Relaxed structures from a DFT study of gaseous V(OiPr)2; name: diisopropoxovanadium

They can include metastable forms and fragments. An ion may have rearranged or come apart. Learned potentials proposed many of the starting structures.

The neutral form of V(OiPr)2 (6 C, 14 H, 2 O and 1 V atoms, quartet), relaxed in ωB97X-D3(BJ):
23
pbc="F F F"
V 0.247 0.392 0.615
C -3.629 -0.167 0.914
C -2.524 -0.46 1.925
C -2.444 -1.941 2.282
O -1.288 -0.027 1.416
H -4.616 -0.456 1.312
H -3.653 0.906 0.671
H -3.449 -0.73 -0.016
H -2.728 0.116 2.849
H -3.388 -2.293 2.728
H -1.631 -2.119 3.003
H -2.241 -2.538 1.378
C 3.286 -0.369 -1.76
C 2.839 0.954 -1.144
C 2.481 1.994 -2.201
O 1.735 0.736 -0.301
H 3.524 -1.099 -0.971
H 2.48 -0.786 -2.386
H 4.18 -0.23 -2.389
H 3.664 1.351 -0.521
H 2.152 2.93 -1.723
H 1.659 1.622 -2.835
H 3.346 2.217 -2.846

The cation of V(OiPr)2 (6 C, 14 H, 2 O and 1 V atoms, charge +1, triplet), relaxed in ωB97X-D3(BJ):
23
pbc="F F F"
V 0.136 0.461 0.469
C -3.677 -0.257 0.84
C -2.559 -0.429 1.854
C -2.37 -1.859 2.332
O -1.32 0.02 1.253
H -4.636 -0.54 1.298
H -3.755 0.789 0.507
H -3.512 -0.905 -0.035
H -2.718 0.242 2.714
H -3.282 -2.199 2.845
H -1.534 -1.934 3.043
H -2.185 -2.534 1.481
C 3.482 -0.263 -1.38
C 2.769 1.061 -1.167
C 2.365 1.762 -2.453
O 1.576 0.82 -0.382
H 3.73 -0.741 -0.421
H 2.86 -0.949 -1.977
H 4.422 -0.092 -1.926
H 3.388 1.731 -0.547
H 1.829 2.7 -2.244
H 1.725 1.109 -3.068
H 3.264 2.007 -3.037

The anion of V(OiPr)2 (6 C, 14 H, 2 O and 1 V atoms, charge -1, triplet), relaxed in ωB97X-D3(BJ):
23
pbc="F F F"
V 0.204 0.323 0.507
C -3.698 -0.169 0.983
C -2.533 -0.477 1.929
C -2.493 -1.963 2.3
O -1.335 -0.088 1.361
H -4.67 -0.431 1.438
H -3.699 0.903 0.729
H -3.576 -0.736 0.045
H -2.696 0.102 2.866
H -3.427 -2.283 2.796
H -1.644 -2.156 2.975
H -2.344 -2.569 1.391
C 3.357 -0.339 -1.794
C 2.849 0.957 -1.154
C 2.539 2.019 -2.214
O 1.732 0.708 -0.38
H 3.567 -1.085 -1.01
H 2.581 -0.757 -2.456
H 4.277 -0.168 -2.382
H 3.66 1.354 -0.504
H 2.17 2.936 -1.727
H 1.746 1.652 -2.887
H 3.433 2.267 -2.814
